Relaxed surfaces of KPtPSi2 (I4mm)

Miller indices refer to the conventional cell with roughly a = 4.3 Å, c = 10.2 Å. A slab's termination, or an adsorbate's site, needn't be the most stable one. Unless it was free, the lattice is the bulk crystal's, which may come from another functional.

A (001) slab (6 K, 6 P, 6 Pt and 12 Si atoms), relaxed in PBEsol with the first 10 atoms held:
30
Lattice="6.0361 0 0 0 6.0361 0 0 0 28.8594" pbc="T T F"
K 3.018 0 12.695
K 0 3.018 12.695
P 0 0 13.712
P 3.018 3.018 13.712
Si 1.509 1.509 15.069
Si 4.527 1.509 15.069
Si 1.509 4.527 15.069
Si 4.527 4.527 15.069
Pt 3.018 0 16.164
Pt 0 3.018 16.164
K 0.002 0.004 7.64
K 3.022 3.02 7.64
P 3.019 0.001 8.893
P 0.004 3.022 8.89
Si 1.509 1.511 10.159
Si 4.529 1.511 10.167
Si 1.51 4.528 10.167
Si 4.529 4.527 10.159
Pt 0.001 0.001 11.245
Pt 3.019 3.019 11.245
K 5.924 0.081 17.724
K 3.099 2.905 17.724
P 2.866 5.884 18.532
P 0.166 3.184 18.602
Si 1.583 4.601 19.956
Si 3.754 0.736 20.417
Si 0.654 1.962 20.582
Si 4.98 3.672 20.582
Pt 2.831 2.789 20.905
Pt 5.807 5.849 20.905

A (110) slab (10 K, 10 P, 10 Pt and 20 Si atoms), relaxed in PBEsol:
50
Lattice="6.0361 0 0 0 9.8301 0 0 0 30.6501" pbc="T T F"
K 0 4.209 8.149
Si 1.178 7.251 8.146
Si 4.858 7.251 8.146
K 3.018 0.245 8.671
Pt 3.018 6.297 9.313
P 0 8.851 9.402
P 3.018 3.944 9.521
Pt 0 1.316 9.669
Si 1.51 2.685 10.775
Si 4.527 2.685 10.775
Si 1.504 7.47 10.818
Si 4.533 7.47 10.818
P 3.018 8.846 12.114
Pt 3.018 1.491 12.216
P 0 3.989 12.253
Pt 0 6.378 12.315
K 0 0.007 12.379
K 3.018 4.985 12.407
Si 1.512 2.542 13.769
Si 4.524 2.542 13.769
Si 1.487 7.451 13.854
Si 4.549 7.451 13.854
Pt 0 1.47 15.299
P 3.018 3.894 15.326
P 0 8.809 15.324
K 3.018 9.823 15.276
K 0 4.908 15.374
Pt 3.018 6.385 15.351
Si 1.531 2.536 16.796
Si 4.505 2.536 16.796
Si 1.506 7.457 16.881
Si 4.53 7.457 16.881
K 0 0.07 18.243
Pt 3.018 1.463 18.335
K 3.018 4.922 18.271
Pt 0 6.406 18.434
P 3.018 8.904 18.397
P 0 3.93 18.536
Si 1.514 2.555 19.832
Si 4.522 2.555 19.832
Si 1.509 7.6 19.875
Si 4.528 7.6 19.875
Pt 3.018 6.231 20.981
P 0 8.859 21.129
P 3.018 3.936 21.249
Pt 0 1.382 21.337
K 0 5.16 21.979
Si 1.84 2.336 22.504
Si 4.196 2.336 22.504
K 3.018 9.124 22.502

A (103) slab (6 K, 6 P, 6 Pt and 12 Si atoms), relaxed in PBEsol with the first 10 atoms held:
30
Lattice="4.2681 0 0 -2.1341 8.0713 0 0 0 29.855" pbc="T T F"
Si 0 2.756 12.978
P 0 0.237 13.201
K 0 5.996 13.694
Pt 2.134 3.423 13.847
Si 2.134 1.064 14.278
Si 2.134 7.442 15.577
P 2.134 4.923 15.8
K 0 2.611 16.293
Pt 2.134 0.038 16.446
Si 0 5.749 16.877
K 2.134 4.633 7.896
Si 2.134 1.292 8.012
P -0.001 7.06 8.053
Pt 0 2.044 8.83
Si 2.136 7.77 9.044
Si 0.001 6.153 10.35
P 0.001 3.728 10.496
K 2.135 1.295 11.155
Pt 2.135 6.801 11.242
Si 2.135 4.432 11.618
Si 2.127 4.039 18.24
P 2.136 1.535 18.411
K 2.136 7.299 18.808
Pt -0.007 4.752 19.092
Si -0.004 2.402 19.443
Si 2.177 0.607 20.78
P -0.001 6.333 20.896
Pt 0.043 1.199 21.467
K 2.132 3.872 21.938
Si 2.304 7.038 22.183

A (105) slab (12 K, 12 P, 12 Pt and 24 Si atoms), relaxed in PBEsol with the first 24 atoms held:
60
Lattice="8.5363 0 0 -2.1341 11.7479 0 0 0 26.2741" pbc="T T F"
K 2.134 4.002 11.351
K 6.402 4.002 11.351
P 0 6.365 11.382
P 4.268 6.365 11.382
Si 0 8.872 11.722
Si 4.268 8.872 11.722
Si 2.134 6.933 12.615
Si 6.402 6.933 12.615
Pt 2.134 9.33 12.717
Pt 6.402 9.33 12.717
K 2.134 0.125 13.137
K 6.402 0.125 13.137
P 0 2.489 13.168
P 4.268 2.489 13.168
Si 0 4.995 13.508
Si 4.268 4.995 13.508
Si 2.134 3.057 14.4
Si 6.402 3.057 14.4
Pt 2.134 5.453 14.502
Pt 6.402 5.453 14.502
K 0 7.996 14.923
K 4.268 7.996 14.923
P 2.134 10.36 14.953
P 6.402 10.36 14.953
K 6.402 11.714 7.466
P 2.137 2.371 7.877
P 6.39 2.374 7.877
Si 2.135 4.629 8.328
Si 6.403 4.63 8.326
Si 4.268 2.8 8.961
Si 0.003 2.859 9.001
K 2.143 7.939 9.118
K 6.392 7.88 9.235
Pt 0.003 5.193 9.289
Pt 4.269 5.154 9.3
P -0.006 10.362 9.704
P 4.274 10.373 9.7
Si 2.146 0.999 9.945
Si 6.391 1.009 9.943
Si 2.13 10.827 10.81
Si 6.396 10.827 10.844
Pt 0 1.476 10.957
Pt 4.268 1.475 10.964
Si 4.224 1.013 15.245
Si -0.048 1.047 15.33
Pt 2.101 1.379 16.116
Pt 6.345 1.371 16.123
Si 0.159 10.774 16.368
P 6.184 6.662 16.635
Si 3.736 10.849 16.599
P 2.338 6.452 16.688
Si 6.272 9.049 16.818
K 4.226 3.752 17.117
K -0.052 4.304 17.081
Si 2.008 8.391 17.792
Pt -0.214 9.084 17.973
Pt 4.255 9.066 18.029
Si 4.3 6.634 18.06
K 8.486 0.003 18.78
Si 6.446 7.8 18.927
